Relaxed crystal structures

Rh2CoSn (Fm-3m), relaxed in r2SCAN:
{"group": "Fm-3m", "cell": {"a": 6.175}, "sites": [["Rh", "8c", 0.25, 0.25, 0.25], ["Co", "4a", 0, 0, 0], ["Sn", "4b", 0.5, 0.5, 0.5]]}

Fe2PtSn (I4/mmm), relaxed in r2SCAN:
{"group": "I4/mmm", "cell": {"a": 4.767, "c": 5.41}, "sites": [["Fe", "4d", 0, 0.5, 0.25], ["Pt", "2a", 0, 0, 0], ["Sn", "2b", 0, 0, 0.5]]}

Os2FeSn (Fm-3m), relaxed in r2SCAN:
{"group": "Fm-3m", "cell": {"a": 6.221}, "sites": [["Os", "8c", 0.25, 0.25, 0.25], ["Fe", "4a", 0, 0, 0], ["Sn", "4b", 0.5, 0.5, 0.5]]}

Co2ReSn (Fm-3m), relaxed in r2SCAN:
{"group": "Fm-3m", "cell": {"a": 6.082}, "sites": [["Co", "8c", 0.25, 0.25, 0.25], ["Re", "4a", 0, 0, 0], ["Sn", "4b", 0.5, 0.5, 0.5]]}

Ru2CoSn (Fm-3m), relaxed in r2SCAN:
{"group": "Fm-3m", "cell": {"a": 6.185}, "sites": [["Ru", "8c", 0.25, 0.25, 0.25], ["Co", "4a", 0, 0, 0], ["Sn", "4b", 0.5, 0.5, 0.5]]}
